Relaxed point defects in K2Li2TiO4 (P21/c)

Each is one defect in a periodic cell, named by the atoms that it adds and removes. Nearby atoms may have rearranged, and its site needn't be the most stable one. Unless it was free, the lattice is the bulk crystal's, which may come from another functional.

O in place of one Li atom (K16Li15O33Ti8, charge +3), loosely relaxed in r2SCAN:
72
Lattice="5.638 -8.3264 -0.0359 5.638 8.3264 -0.0359 1.9325 0 10.8657" pbc="T T T"
Li 10.308 -0.119 0.719
Ti 1.916 -1.674 0.834
Ti 7.572 -1.725 0.863
O 3.802 1.57 0.859
O 9.276 1.653 0.906
Li 4.785 -0.155 0.951
K 6.528 -5.862 1.072
O 0.92 -0.164 1.143
K 6.548 2.434 1.096
O 6.895 -3.305 1.438
O 6.589 -0.266 1.414
O 6.867 5.061 1.351
O 3.509 -1.313 1.646
O 9.179 -1.343 1.611
K 4.092 4.188 1.839
K 4.073 -4.048 1.853
Li 2.737 0.485 2.119
Li 8.334 0.456 2.183
Li 6.748 4.677 3.243
Li 6.777 -3.711 3.291
K 11.065 0 3.477
K 5.371 0.022 3.728
O 5.92 2.831 3.736
O 5.93 -5.531 3.754
O 2.567 0.859 4
O 8.208 0.861 4.073
O 8.515 -4.382 4.183
O 8.499 3.971 4.176
K 8.579 -1.752 4.279
O 5.759 -2.599 4.428
K 2.906 -1.714 4.422
Ti 7.537 -5.88 4.545
O 5.749 5.792 4.46
Li 4.735 -4.321 4.604
Ti 7.511 2.481 4.551
Li 4.756 4.02 4.639
Li 8.411 -4.018 6.172
Ti 5.637 -2.517 6.24
K 10.255 1.696 6.216
Li 8.397 4.317 6.181
Ti 5.621 5.863 6.28
O 7.428 -5.812 6.375
K 4.611 1.715 6.38
O 7.388 2.558 6.373
O 4.645 -4.005 6.615
O 4.653 4.356 6.628
O 4.947 -0.887 6.685
O 10.556 -0.863 6.786
K 7.807 -0.117 6.938
O 7.219 -2.858 7.088
O 7.22 5.521 7.095
K 2.05 -0.033 7.227
Li 6.405 -4.678 7.545
Li 6.397 3.715 7.553
Li 4.613 -0.61 8.473
Li 10.398 -0.711 8.648
K 9.111 -4.35 8.931
K 9.105 4.254 8.944
O 4.317 1.203 9.115
O 9.397 1.516 9.156
O 6.247 -5.04 9.446
O 7.273 0.431 9.46
O 6.279 3.388 9.478
O 12.224 0.262 9.572
K 6.773 -2.378 9.767
O 9.652 -1.88 9.903
O 3.963 -1.615 9.87
O 8.648 0.48 9.864
Ti 5.831 1.747 9.942
K 6.745 5.913 9.913
Ti 11.263 1.725 9.994
Li 2.968 0.173 10.073

O in place of one Li atom (K16Li15O33Ti8, charge -1), loosely relaxed in r2SCAN:
72
Lattice="5.638 -8.3264 -0.0359 5.638 8.3264 -0.0359 1.9325 0 10.8657" pbc="T T T"
O 7.617 -3.676 0.595
Ti 7.582 -1.66 0.598
Li 10.333 -0.051 0.74
Li 4.689 -0.134 0.757
Ti 1.871 -1.68 0.914
O 3.756 1.621 1.032
O 9.316 1.704 0.952
K 6.553 2.463 0.993
O 6.59 -0.185 1.118
O 6.403 -3.071 1.258
O 0.906 -0.165 1.305
K 6.494 -5.844 1.386
O 6.884 5.03 1.449
O 9.147 -1.316 1.454
O 3.491 -1.32 1.663
K 4.024 -4.058 1.954
K 4.187 4.204 1.97
Li 8.308 0.454 2.075
Li 2.69 0.484 2.197
Li 6.794 4.57 3.329
K 5.273 0.116 3.48
K 10.858 -0.093 3.632
O 5.969 2.773 3.761
K 7.907 -2.051 3.85
O 5.849 -5.736 4.005
O 8.153 0.728 3.994
O 2.611 0.827 4.106
O 8.529 3.875 4.23
O 8.631 -4.494 4.277
K 2.823 -1.742 4.42
O 5.425 -2.398 4.546
O 5.8 5.727 4.487
Ti 7.539 -5.91 4.643
Li 4.835 -4.276 4.64
Ti 7.549 2.358 4.568
Li 4.822 3.986 4.716
Li 8.469 -4.011 6.176
Li 8.432 4.227 6.188
Ti 5.531 -2.426 6.343
Ti 5.682 5.851 6.303
K 10.301 1.721 6.379
O 7.42 2.437 6.386
O 7.508 -5.828 6.477
K 4.654 1.689 6.468
O 4.649 -3.997 6.719
O 4.71 4.35 6.706
O 10.758 -0.822 6.793
O 7.213 -2.811 6.973
O 4.912 -0.856 7.016
O 7.286 5.461 7.09
K 7.913 -0.184 7.212
K 2.237 -0.09 7.353
Li 6.438 -4.625 7.537
Li 6.478 3.648 7.595
Li 10.603 -0.347 8.635
Li 4.894 -0.416 8.827
K 9.046 -4.331 8.918
K 9.142 4.15 9.022
O 9.772 1.445 9.179
O 4.111 1.386 9.286
O 6.37 -4.948 9.46
O 6.461 3.31 9.508
O 6.671 0.238 9.643
O 12.342 0.261 9.635
O 9.499 -1.455 9.675
K 6.689 -2.404 9.792
K 6.651 5.897 9.823
O 3.87 -1.607 9.963
Li 8.549 0.244 9.982
Ti 11.366 1.781 9.991
Ti 5.717 1.749 10.071
Li 2.935 0.209 10.174

O in place of one Li atom (K16Li15O33Ti8, charge -3), loosely relaxed in r2SCAN:
72
Lattice="5.638 -8.3264 -0.0359 5.638 8.3264 -0.0359 1.9325 0 10.8657" pbc="T T T"
O 8.343 -3.653 0.14
Ti 7.538 -2.019 0.551
Li 4.763 -0.152 0.766
Li 10.253 -0.094 0.756
Ti 1.818 -1.597 0.944
O 9.272 1.715 0.933
K 6.534 2.469 0.977
O 6.62 -0.114 1.082
O 3.804 1.689 1.065
K 6.782 -5.411 1.291
O 6.121 -2.848 1.322
O 0.866 -0.066 1.321
O 9.087 -1.348 1.526
O 6.909 5.084 1.511
O 3.41 -1.212 1.693
K 3.972 -4.069 1.899
Li 8.198 0.316 1.935
K 4.305 4.378 2.05
Li 2.673 0.578 2.179
K 5.307 0.081 3.366
Li 6.817 4.546 3.354
K 10.746 -0.071 3.548
K 7.73 -2.081 3.723
O 5.976 2.765 3.8
O 5.859 -5.749 4.028
O 8.141 0.693 4.002
O 2.661 0.834 4.14
O 8.55 3.85 4.23
O 8.611 -4.488 4.287
K 2.792 -1.734 4.35
O 5.794 5.726 4.473
Li 4.833 -4.279 4.618
O 5.331 -2.378 4.616
Ti 7.569 2.32 4.56
Ti 7.546 -5.926 4.66
Li 4.808 3.966 4.708
Li 8.476 -4.001 6.168
Li 8.467 4.189 6.175
Ti 5.702 5.825 6.29
Ti 5.504 -2.44 6.396
K 10.306 1.672 6.416
O 7.462 2.394 6.374
O 7.522 -5.849 6.494
K 4.673 1.655 6.498
O 4.735 4.318 6.688
O 4.658 -4.039 6.75
O 10.789 -0.866 6.831
O 7.208 -2.828 6.941
O 7.324 5.437 7.032
O 4.905 -0.878 7.107
K 7.912 -0.216 7.373
K 2.241 -0.134 7.414
Li 6.439 -4.643 7.538
Li 6.556 3.598 7.571
Li 10.509 -0.444 8.71
K 8.993 -4.245 8.891
Li 4.88 -0.358 8.917
K 9.201 4.169 9.067
O 9.768 1.397 9.154
O 4.115 1.467 9.312
O 6.328 -4.968 9.435
O 6.731 3.172 9.394
O 9.256 -1.516 9.603
O 12.317 0.221 9.643
O 6.585 0.241 9.689
K 6.603 5.805 9.82
K 6.623 -2.393 9.882
O 3.819 -1.557 9.991
Ti 11.345 1.748 9.989
Li 8.552 0.163 10.109
Ti 5.75 1.821 10.101
Li 2.895 0.316 10.226

O in place of one Li atom (K16Li15O33Ti8, charge +2, atomic moments summing to 0.9 μB), loosely relaxed in r2SCAN:
72
Lattice="5.638 -8.3264 -0.0359 5.638 8.3264 -0.0359 1.9325 0 10.8657" pbc="T T T"
Li 10.31 -0.118 0.723
Ti 1.911 -1.687 0.836
Ti 7.566 -1.737 0.877
O 3.802 1.572 0.855
O 9.272 1.653 0.897
Li 4.772 -0.155 0.955
K 6.532 -5.868 1.105
O 0.92 -0.165 1.145
K 6.551 2.435 1.108
O 6.85 5.054 1.343
O 6.906 -3.312 1.445
O 6.579 -0.273 1.405
O 3.509 -1.325 1.639
O 9.172 -1.341 1.605
K 4.071 -4.041 1.878
K 4.098 4.185 1.865
Li 2.73 0.477 2.124
Li 8.33 0.457 2.189
Li 6.773 -3.719 3.312
Li 6.748 4.671 3.253
K 11.068 0.001 3.492
K 5.361 0.025 3.74
O 5.922 2.818 3.734
O 5.931 -5.54 3.757
O 2.582 0.853 4.001
O 8.213 0.85 4.066
O 8.52 -4.385 4.181
O 8.506 3.966 4.176
K 8.584 -1.761 4.298
O 5.76 -2.578 4.425
K 2.906 -1.721 4.433
O 5.747 5.804 4.457
Ti 7.538 -5.888 4.552
Li 4.748 -4.314 4.611
Ti 7.513 2.476 4.556
Li 4.767 4.023 4.645
Li 8.405 -4.026 6.166
Ti 5.639 -2.511 6.234
K 10.254 1.702 6.195
Li 8.39 4.307 6.175
Ti 5.623 5.867 6.275
O 7.431 -5.827 6.381
K 4.61 1.718 6.365
O 7.388 2.539 6.377
O 4.646 -4.001 6.621
O 4.651 4.357 6.634
O 4.941 -0.881 6.695
O 10.544 -0.859 6.791
K 7.808 -0.112 6.922
O 7.223 -2.846 7.085
O 7.219 5.526 7.097
K 2.054 -0.041 7.212
Li 6.41 -4.669 7.52
Li 6.402 3.717 7.537
Li 4.606 -0.607 8.475
Li 10.387 -0.708 8.644
K 9.104 -4.354 8.909
K 9.102 4.262 8.926
O 4.315 1.213 9.119
O 9.41 1.531 9.149
O 6.265 -5.036 9.444
O 7.273 0.441 9.446
O 6.278 3.396 9.481
O 12.229 0.264 9.575
K 6.762 -2.363 9.736
O 9.644 -1.879 9.91
O 3.96 -1.619 9.871
O 8.651 0.497 9.863
Ti 5.832 1.75 9.938
K 6.751 5.918 9.9
Ti 11.268 1.731 9.985
Li 2.976 0.167 10.076

O in place of one Li atom (K16Li15O33Ti8, charge -2, atomic moments summing to 0.8 μB), loosely relaxed in r2SCAN:
72
Lattice="5.638 -8.3264 -0.0359 5.638 8.3264 -0.0359 1.9325 0 10.8657" pbc="T T T"
O 8.081 -3.677 0.317
Ti 7.549 -1.806 0.565
Li 10.295 -0.042 0.747
Li 4.721 -0.157 0.763
Ti 1.829 -1.629 0.932
O 9.271 1.724 0.937
K 6.54 2.466 0.988
O 6.61 -0.182 1.096
O 3.801 1.649 1.065
K 6.649 -5.623 1.34
O 6.209 -2.923 1.261
O 0.887 -0.093 1.316
O 9.119 -1.309 1.461
O 6.881 5.066 1.485
O 3.442 -1.269 1.678
K 3.97 -4.063 1.907
Li 8.242 0.382 1.995
K 4.264 4.299 2.045
Li 2.686 0.531 2.196
Li 6.809 4.555 3.347
K 5.286 0.108 3.426
K 10.798 -0.087 3.589
K 7.806 -2.096 3.745
O 5.979 2.767 3.782
O 5.865 -5.749 4.019
O 8.142 0.703 3.975
O 2.648 0.825 4.134
O 8.544 3.858 4.224
O 8.629 -4.5 4.3
K 2.807 -1.743 4.385
O 5.796 5.719 4.485
Li 4.839 -4.279 4.619
O 5.378 -2.38 4.58
Ti 7.567 2.332 4.556
Ti 7.549 -5.927 4.666
Li 4.824 3.963 4.728
Li 8.481 -4.007 6.179
Li 8.456 4.203 6.176
Ti 5.695 5.835 6.303
Ti 5.525 -2.435 6.37
K 10.309 1.698 6.398
O 7.45 2.403 6.374
O 7.517 -5.85 6.499
K 4.666 1.666 6.503
O 4.658 -4.018 6.73
O 4.731 4.329 6.71
O 10.782 -0.842 6.81
O 7.217 -2.824 6.957
O 4.921 -0.873 7.074
O 7.311 5.442 7.06
K 7.926 -0.21 7.3
K 2.246 -0.134 7.397
Li 6.434 -4.638 7.533
Li 6.526 3.614 7.582
Li 10.568 -0.373 8.662
K 9 -4.3 8.906
Li 4.89 -0.386 8.884
K 9.157 4.185 9.038
O 9.758 1.433 9.161
O 4.115 1.425 9.315
O 6.335 -4.949 9.442
O 6.612 3.229 9.452
O 9.392 -1.454 9.627
O 12.318 0.25 9.637
O 6.629 0.237 9.676
K 6.659 -2.4 9.815
K 6.537 5.823 9.865
O 3.828 -1.574 9.982
Li 8.549 0.218 10.044
Ti 11.343 1.776 9.985
Ti 5.734 1.781 10.102
Li 2.903 0.266 10.198

O in place of one Ti atom (K16Li16O33Ti7, charge +2), loosely relaxed in r2SCAN:
72
Lattice="5.638 -8.3264 -0.0359 5.638 8.3264 -0.0359 1.9325 0 10.8657" pbc="T T T"
Ti 7.511 -1.626 0.846
Li 4.627 -0.162 0.784
Li 10.249 -0.137 0.753
K 6.503 2.49 0.826
K 6.354 -5.998 0.929
Ti 1.875 -1.723 0.939
O 9.268 1.64 0.915
O 3.631 1.589 0.963
O 7.344 -3.642 1.117
O 6.553 -0.098 1.177
O 0.864 -0.229 1.259
O 6.826 5.013 1.454
O 6.173 -2.853 1.677
O 9.063 -1.289 1.7
O 3.459 -1.338 1.774
K 3.841 -4.227 1.865
K 4.201 4.165 1.883
Li 8.269 0.554 2.147
Li 2.612 0.488 2.16
Li 7.001 -3.913 3.004
Li 6.722 4.703 3.334
K 5.248 0.367 3.415
K 10.998 0.109 3.551
O 5.968 -5.394 3.726
O 5.943 2.897 3.856
O 2.588 0.924 4.093
O 8.202 0.925 4.065
O 8.499 -4.28 4.207
O 8.562 4.038 4.291
K 8.622 -1.624 4.416
K 2.856 -1.634 4.48
O 5.76 5.865 4.535
Ti 7.54 -5.811 4.579
Ti 7.549 2.522 4.626
Li 4.75 -4.392 4.674
Li 4.757 4.111 4.704
Li 8.382 -3.987 6.173
Li 8.337 4.46 6.185
O 5.732 -2.474 6.296
Ti 5.612 5.924 6.348
O 7.407 -5.703 6.392
O 7.495 2.612 6.45
K 4.679 1.756 6.505
K 10.264 1.765 6.509
O 4.854 -3.704 6.566
O 5.104 -1.281 6.748
O 4.579 4.434 6.692
O 10.554 -0.795 6.805
O 6.984 -2.69 7.034
O 7.209 5.574 7.171
K 2.115 0.036 7.344
K 7.83 -0.009 7.278
Li 6.459 -4.603 7.612
Li 6.479 3.72 7.646
Li 10.519 -0.473 8.711
Li 4.955 -0.616 8.837
K 9.156 4.167 8.951
K 9.227 -4.264 9.108
O 4.113 1.216 9.13
O 9.708 1.37 9.159
O 6.368 -5.031 9.431
O 6.349 3.254 9.483
O 6.657 0.134 9.646
O 12.293 0.184 9.632
O 9.522 -1.596 9.906
K 6.685 5.854 9.929
K 6.701 -2.505 10.03
O 3.943 -1.704 9.979
Ti 5.674 1.644 10.008
Ti 11.309 1.698 9.962
Li 2.927 0.051 10.1
Li 8.537 0.153 10.055

O in place of one Ti atom (K16Li16O33Ti7, charge -2), loosely relaxed in r2SCAN:
72
Lattice="5.638 -8.3264 -0.0359 5.638 8.3264 -0.0359 1.9325 0 10.8657" pbc="T T T"
Li 4.657 -0.259 0.697
Ti 1.88 -1.809 0.785
Li 10.307 -0.323 0.839
Ti 7.515 -1.806 0.873
O 3.68 1.536 0.871
K 6.544 2.366 0.983
K 6.529 -5.95 1.112
O 0.919 -0.303 1.191
O 6.518 -0.284 1.168
O 9.39 1.406 1.158
O 6.782 4.946 1.293
O 6.821 -3.392 1.419
O 3.477 -1.449 1.565
O 9.089 -1.473 1.73
K 4.055 4.127 1.841
K 4.115 -4.168 1.875
Li 2.644 0.358 2.012
Li 8.265 0.332 2.195
Li 6.729 4.657 3.247
Li 6.739 -3.671 3.332
K 5.247 0.21 3.477
K 10.912 0.167 3.589
O 5.886 2.859 3.711
O 2.503 0.888 3.779
O 5.932 -5.421 3.872
O 8.103 0.831 3.991
O 8.515 -4.314 4.134
O 8.438 3.974 4.101
O 5.518 -2.328 4.215
Ti 7.6 -5.87 4.499
K 2.897 -1.722 4.453
Ti 7.497 2.466 4.527
O 5.755 5.862 4.464
K 8.449 -1.723 4.582
Li 4.754 4.091 4.651
Li 4.693 -4.22 4.827
O 5.899 -1.569 5.471
O 4.815 -0.754 6.089
Li 8.391 4.286 6.196
O 7.743 -5.996 6.285
Li 8.377 -4.044 6.307
O 7.315 2.526 6.33
Ti 5.63 5.909 6.293
K 4.707 1.776 6.437
O 4.481 -4.051 6.629
O 4.707 4.363 6.615
Li 5.928 -3.022 6.707
O 10.693 -0.777 6.829
K 10.848 1.932 6.888
K 7.937 -0.08 7.138
O 7.207 5.521 7.107
O 7.616 -2.7 7.259
K 2.28 -0.164 7.334
Li 6.424 3.708 7.524
Li 4.971 -0.596 8.684
Li 10.577 -0.505 8.743
K 9.007 -4.347 8.88
K 9.226 4.036 8.928
O 4.14 1.188 9.098
O 9.751 1.339 9.41
O 6.366 3.223 9.398
O 6.702 0.104 9.555
K 6.758 -2.576 9.683
O 12.337 0.121 9.663
O 3.909 -1.695 9.824
K 6.705 5.779 9.805
O 9.663 -1.737 9.937
Ti 5.719 1.614 9.918
O 6.48 -5.12 9.997
Li 8.582 0.013 10.057
Li 2.935 0.075 10.084
Ti 11.378 1.603 10.215

O in place of one Ti atom (K16Li16O33Ti7, charge -4), loosely relaxed in r2SCAN:
72
Lattice="5.638 -8.3264 -0.0359 5.638 8.3264 -0.0359 1.9325 0 10.8657" pbc="T T T"
Li 4.671 -0.281 0.676
Ti 7.564 -1.793 0.765
Ti 1.773 -1.7 0.83
Li 10.228 -0.131 0.763
K 6.369 -5.925 0.949
O 9.193 1.531 1.034
O 7.188 -3.535 1.09
O 6.53 -0.299 1.134
O 3.757 1.654 1.08
K 6.547 2.399 1.106
O 0.814 -0.199 1.28
O 6.794 5.011 1.37
O 3.386 -1.306 1.5
O 9.143 -1.401 1.588
K 4.121 -3.894 1.789
K 4.158 4.275 1.909
Li 8.28 0.323 2.181
Li 2.665 0.406 2.194
Li 6.806 -3.867 2.994
Li 6.933 4.665 3.322
K 5.251 -0.058 3.404
O 6.058 -5.717 3.645
O 5.573 -2.756 3.618
K 10.914 -0.131 3.617
O 5.966 2.756 3.747
O 8.265 0.762 4.011
O 2.673 0.7 4.084
O 8.52 3.831 4.134
O 8.651 -4.48 4.172
Ti 7.633 -5.991 4.492
O 5.849 5.733 4.48
Li 4.89 -4.221 4.572
Ti 7.553 2.348 4.567
Li 4.878 4.025 4.623
K 7.664 -1.801 4.699
K 3.678 -1.906 5.169
O 5.674 -0.406 5.959
Li 8.514 4.143 6.133
Li 8.676 -4.092 6.167
O 7.446 -5.895 6.296
Ti 5.766 5.831 6.296
K 10.325 1.675 6.357
K 4.617 1.773 6.411
O 7.481 2.47 6.395
O 4.645 -4.153 6.561
Li 6.445 -4.199 6.642
O 4.866 4.29 6.691
O 10.85 -0.861 6.871
O 7.716 -2.905 7.044
O 7.356 5.437 7.091
O 4.784 -0.617 7.156
K 7.853 -0.24 7.324
K 2.167 -0.017 7.338
Li 6.496 3.625 7.567
K 5.851 -2.59 8.619
Li 10.584 -0.377 8.695
K 9.083 3.984 8.832
Li 4.828 -0.254 8.933
K 8.908 -4.093 9.026
O 9.678 1.379 9.242
O 4.045 1.486 9.464
O 6.487 3.313 9.531
O 6.604 0.23 9.683
O 12.295 0.307 9.656
K 6.654 5.906 9.734
O 9.678 -1.571 9.839
O 6.256 -4.909 9.906
O 3.653 -1.543 9.87
Li 8.541 0.076 10.061
Ti 5.715 1.78 10.136
Ti 11.251 1.767 10.104
Li 2.833 0.199 10.16

O in place of one Ti atom (K16Li16O33Ti7, charge +1, atomic moments summing to 0.9 μB), loosely relaxed in r2SCAN:
72
Lattice="5.638 -8.3264 -0.0359 5.638 8.3264 -0.0359 1.9325 0 10.8657" pbc="T T T"
Li 10.246 -0.129 0.739
Li 4.626 -0.152 0.813
K 6.504 2.493 0.849
K 6.362 -6.004 0.938
Ti 1.89 -1.709 0.938
Ti 7.506 -1.634 0.863
O 9.273 1.648 0.896
O 3.611 1.611 1.005
O 7.327 -3.646 1.139
O 6.556 -0.099 1.194
O 0.857 -0.233 1.257
O 6.829 5.025 1.422
O 6.163 -2.844 1.699
O 9.069 -1.29 1.694
K 3.852 -4.21 1.847
O 3.455 -1.323 1.809
K 4.199 4.205 1.894
Li 8.281 0.553 2.137
Li 2.634 0.481 2.232
Li 6.98 -3.939 3.025
Li 6.748 4.7 3.319
K 5.28 0.259 3.493
K 10.988 0.052 3.558
O 5.973 -5.44 3.729
O 5.901 2.871 3.777
O 8.184 0.91 4.027
O 8.495 -4.298 4.197
O 2.595 0.882 4.169
O 8.494 4.007 4.21
K 8.517 -1.633 4.501
O 5.746 5.839 4.515
Ti 7.543 -5.825 4.606
K 2.996 -1.705 4.639
Ti 7.501 2.504 4.576
Li 4.705 -4.459 4.739
Li 4.751 4.085 4.684
Li 8.372 -3.966 6.181
O 5.899 -2.151 6.244
Li 8.396 4.329 6.214
Ti 5.629 5.886 6.335
O 7.427 -5.68 6.409
O 7.385 2.561 6.396
K 4.674 1.721 6.502
K 10.278 1.679 6.476
O 4.619 -4.107 6.569
O 4.596 4.403 6.685
O 5.345 -0.938 6.766
O 10.594 -0.838 6.831
O 7.095 -2.554 6.982
O 7.234 5.54 7.141
K 7.851 0.04 7.323
K 2.115 0.057 7.329
Li 6.271 -4.441 7.442
Li 6.456 3.697 7.63
Li 10.515 -0.486 8.721
Li 4.983 -0.556 8.795
K 9.136 -4.298 9.042
K 9.182 4.191 8.95
O 4.104 1.253 9.169
O 9.708 1.352 9.165
O 6.339 -5.009 9.407
O 6.339 3.273 9.5
O 12.304 0.193 9.624
O 6.664 0.178 9.699
K 6.711 -2.471 9.911
O 9.515 -1.601 9.924
Ti 11.316 1.716 9.94
K 6.697 5.856 9.897
O 3.981 -1.662 9.979
Ti 5.66 1.672 10.047
Li 2.934 0.055 10.098
Li 8.542 0.158 10.083

O in place of one Ti atom (K16Li16O33Ti7, charge -1, atomic moments summing to 0.8 μB), loosely relaxed in r2SCAN:
72
Lattice="5.638 -8.3264 -0.0359 5.638 8.3264 -0.0359 1.9325 0 10.8657" pbc="T T T"
Li 4.651 -0.257 0.697
Ti 1.878 -1.803 0.811
Li 10.303 -0.306 0.827
Ti 7.503 -1.811 0.856
O 3.69 1.54 0.895
K 6.549 2.37 0.98
K 6.518 -5.94 1.091
O 9.378 1.434 1.133
O 0.917 -0.29 1.202
O 6.519 -0.286 1.158
O 6.792 4.949 1.318
O 6.796 -3.382 1.429
O 3.475 -1.444 1.593
O 9.086 -1.474 1.693
K 4.069 4.135 1.842
K 4.087 -4.18 1.855
Li 2.636 0.377 2.03
Li 8.262 0.338 2.169
Li 6.779 -3.691 3.32
Li 6.732 4.647 3.251
K 5.212 0.226 3.408
K 10.938 0.181 3.578
O 5.891 2.847 3.714
O 2.533 0.881 3.825
O 5.95 -5.422 3.88
O 8.118 0.828 3.98
O 8.521 -4.311 4.147
O 8.458 3.96 4.116
O 5.59 -2.328 4.339
K 2.907 -1.729 4.443
Ti 7.611 -5.874 4.517
K 8.558 -1.699 4.504
Ti 7.5 2.452 4.521
O 5.761 5.849 4.47
Li 4.765 4.075 4.656
Li 4.679 -4.303 4.805
O 6.014 -1.383 5.369
Li 8.381 -4.046 6.235
O 4.906 -0.922 6.201
Li 8.348 4.265 6.184
O 7.752 -5.957 6.312
O 7.315 2.52 6.328
Ti 5.643 5.9 6.295
K 4.723 1.714 6.419
O 4.467 -4.051 6.616
O 4.683 4.369 6.627
Li 5.798 -2.886 6.665
O 10.673 -0.792 6.823
K 10.871 1.93 6.906
O 7.216 5.511 7.113
O 7.528 -2.675 7.181
K 7.977 0.007 7.155
K 2.275 -0.167 7.346
Li 6.413 3.694 7.539
Li 10.568 -0.525 8.747
K 8.969 -4.44 8.841
Li 4.978 -0.569 8.802
K 9.196 4.037 8.954
O 4.14 1.192 9.128
O 9.742 1.325 9.377
O 6.367 3.224 9.408
O 6.689 0.097 9.568
K 6.758 -2.574 9.73
O 12.324 0.117 9.659
O 3.917 -1.708 9.847
K 6.683 5.78 9.83
O 6.462 -5.121 9.923
O 9.598 -1.761 9.904
Ti 5.723 1.622 9.944
Li 8.569 0.016 10.059
Li 2.921 0.073 10.101
Ti 11.363 1.602 10.191

O in place of one Ti atom (K16Li16O33Ti7, charge -3, atomic moments summing to 0.8 μB), loosely relaxed in r2SCAN:
72
Lattice="5.638 -8.3264 -0.0359 5.638 8.3264 -0.0359 1.9325 0 10.8657" pbc="T T T"
Li 4.669 -0.347 0.651
Ti 1.817 -1.792 0.832
Ti 7.539 -1.836 0.778
Li 10.279 -0.234 0.822
K 6.486 -5.978 1.032
O 3.776 1.564 1
O 6.529 -0.336 1.122
O 9.313 1.479 1.123
K 6.583 2.342 1.104
O 7.025 -3.501 1.282
O 0.872 -0.278 1.264
O 6.777 4.943 1.354
O 3.437 -1.427 1.541
O 9.116 -1.459 1.614
K 4.254 -3.959 1.895
K 4.13 4.176 1.862
Li 2.699 0.334 2.101
Li 8.291 0.302 2.168
Li 6.831 -3.855 3.242
Li 6.816 4.649 3.308
K 5.341 0.031 3.425
K 10.944 0.017 3.651
O 5.962 2.808 3.757
O 6.019 -5.662 3.862
O 2.637 0.699 3.922
O 5.674 -2.654 4.005
O 8.173 0.805 3.978
O 8.609 -4.482 4.108
O 8.507 3.924 4.129
K 8.249 -1.804 4.423
Ti 7.687 -6.022 4.518
O 5.755 5.785 4.478
Ti 7.561 2.421 4.561
Li 4.857 -4.234 4.714
Li 4.803 4.004 4.673
K 3.275 -1.776 4.799
O 5.521 -0.574 5.922
Li 5.926 -2.576 6.031
Li 8.425 -4.121 6.183
Li 8.453 4.267 6.152
O 7.752 -6.037 6.319
Ti 5.63 5.875 6.294
O 7.457 2.53 6.384
O 4.589 -3.878 6.591
K 4.721 1.717 6.635
O 4.746 4.309 6.665
O 7.655 -2.657 6.834
O 10.762 -0.774 6.826
K 10.792 2 6.768
O 4.742 -0.93 7.086
K 7.938 -0.095 7.145
O 7.225 5.482 7.09
K 2.182 -0.149 7.407
Li 6.438 3.693 7.525
K 6.046 -2.775 8.738
Li 10.563 -0.439 8.707
K 8.883 -4.174 8.893
Li 4.864 -0.452 8.906
K 9.029 3.978 8.863
O 4.066 1.332 9.379
O 9.7 1.363 9.352
O 6.404 3.247 9.445
O 6.628 0.128 9.598
O 12.286 0.184 9.689
O 9.657 -1.695 9.839
K 6.65 5.828 9.802
O 6.4 -5.055 9.923
O 3.72 -1.668 9.87
Li 8.529 0.002 10.025
Ti 5.724 1.672 10.053
Li 2.854 0.104 10.162
Ti 11.308 1.67 10.186

K in place of one O atom (K17Li16O31Ti8, charge +1), loosely relaxed in r2SCAN:
72
Lattice="5.638 -8.3264 -0.0359 5.638 8.3264 -0.0359 1.9325 0 10.8657" pbc="T T T"
Li 10.326 -0.148 0.739
Ti 7.571 -1.755 0.85
Li 4.685 -0.101 0.797
Ti 1.964 -1.61 0.918
O 3.68 1.631 0.935
O 9.373 1.632 0.989
K 6.56 2.467 1.045
K 6.569 -5.868 1.109
O 6.568 -0.253 1.191
O 0.935 -0.148 1.26
O 6.886 5.085 1.289
O 6.896 -3.326 1.438
O 9.18 -1.38 1.618
K 4.078 -4.072 1.808
O 3.54 -1.284 1.77
K 4.073 4.156 1.876
Li 8.338 0.467 2.099
Li 2.747 0.522 2.205
Li 6.75 4.672 3.199
Li 6.746 -3.739 3.302
K 11.018 -0.023 3.456
K 5.39 -0.035 3.559
O 5.903 2.816 3.63
O 5.95 -5.571 3.782
O 8.186 0.81 4.009
O 2.638 0.835 4.074
O 8.482 3.934 4.126
O 8.529 -4.392 4.199
K 8.563 -1.786 4.236
O 5.725 -2.599 4.443
O 5.765 5.785 4.447
K 2.917 -1.729 4.453
Ti 7.477 2.434 4.451
Ti 7.568 -5.906 4.565
Li 4.714 -4.347 4.571
Li 4.786 4.003 4.64
K 10.389 1.612 6.002
Li 8.319 4.278 6.103
Li 8.407 -4.068 6.181
Ti 5.596 -2.587 6.254
O 7.232 2.527 6.257
Ti 5.627 5.869 6.264
O 7.448 -5.858 6.38
K 4.609 1.65 6.363
O 4.577 -4.094 6.578
O 4.645 4.362 6.627
O 4.939 -0.986 6.833
O 10.536 -0.875 6.765
K 7.817 -0.389 6.999
O 7.181 -2.938 7.079
O 7.218 5.5 7.099
K 2.207 -0.072 7.321
Li 6.288 3.751 7.527
Li 6.413 -4.758 7.566
K 8.455 2.171 8.359
Li 4.967 -0.398 8.646
Li 10.665 -0.636 8.676
K 9.08 -4.284 8.957
K 9.439 4.728 8.966
O 4.146 1.373 9.13
O 6.389 3.321 9.437
O 6.285 -4.92 9.462
O 6.852 0.339 9.539
O 12.335 0.157 9.599
K 6.811 -2.374 9.834
O 9.58 -1.7 9.879
O 4.127 -1.399 9.99
Ti 5.705 1.723 9.989
K 6.738 5.84 10.002
Li 2.988 0.207 10.115
Ti 11.507 1.739 10.055
Li 8.658 0.001 10.163
